Relaxed point defects in TaNbC (P21/m)

Each is one defect in a periodic cell, named by the atoms that it adds and removes. Nearby atoms may have rearranged, and its site needn't be the most stable one. Unless it was free, the lattice is the bulk crystal's, which may come from another functional.

One interstitial Cu atom (C24CuNb24Ta24), relaxed in r2SCAN with the lattice free:
73
Lattice="-10.8728 0 -0.0077 5.4364 -9.4153 0.0038 -5.4468 0 9.9597" pbc="T T T"
Nb -2.118 -8.643 1.11
Ta -5.049 -6.975 1.147
Ta -10.485 -0.896 1.143
Nb 3.169 -8.643 1.233
Ta 0.473 -7.066 1.249
Nb -7.71 -5.495 1.233
Nb -2.252 -5.501 1.235
Ta -4.984 -3.923 1.249
Nb -7.688 -2.37 1.231
Nb -2.274 -2.376 1.237
Ta -4.963 -0.805 1.245
Ta 0.453 -3.948 1.253
Cu -4.005 -8.643 2.484
Ta -0.44 -8.643 3.714
Nb -8.618 -7.068 3.717
Ta -5.885 -5.494 3.712
Ta -0.434 -5.496 3.712
Nb -8.603 -3.957 3.718
Nb -3.166 -3.914 3.721
Ta -11.322 -2.377 3.709
Ta -5.87 -2.375 3.708
Nb -3.182 -0.803 3.721
Ta -5.997 -8.643 3.805
Nb -3.11 -6.953 3.841
Nb -8.546 -0.918 3.837
C -4.097 -8.643 5.021
C 1.33 -8.643 4.977
C -6.793 -7.052 4.988
C -1.31 -7.067 4.995
C -9.529 -5.507 4.98
C -4.106 -5.47 5.01
C -6.769 -3.946 4.961
C -1.333 -3.925 4.964
C -9.542 -2.401 5.006
C -4.093 -2.364 4.984
C -12.229 -0.819 4.984
C -6.746 -0.804 4.991
Nb -7.722 -8.643 6.227
Nb -2.264 -8.643 6.226
Ta -4.988 -7.069 6.235
Ta 0.451 -7.07 6.233
Nb -7.703 -5.507 6.214
Nb -2.252 -5.483 6.236
Ta -10.418 -3.941 6.226
Ta -4.981 -3.93 6.23
Nb -7.689 -2.388 6.232
Nb -2.267 -2.364 6.218
Ta -10.424 -0.802 6.231
Ta -4.985 -0.801 6.229
Ta -5.861 -8.643 8.665
Ta -0.455 -8.643 8.683
Nb -8.612 -7.071 8.694
Nb -3.175 -7.067 8.702
Ta -11.336 -5.484 8.67
Ta -5.883 -5.503 8.686
Nb -8.616 -3.937 8.705
Nb -3.18 -3.934 8.709
Ta -11.32 -2.368 8.683
Ta -5.9 -2.387 8.674
Nb -14.048 -0.8 8.69
Nb -8.611 -0.804 8.698
C -9.539 -8.643 9.909
C -1.375 -7.065 9.911
C -6.755 -7.048 9.904
C -9.531 -5.48 9.928
C -4.099 -5.502 9.95
C -12.224 -3.923 9.942
C -6.788 -3.948 9.946
C -9.535 -2.369 9.946
C -4.094 -2.391 9.932
C -12.191 -0.822 9.9
C -6.812 -0.805 9.907
C -4.084 -8.643 9.954
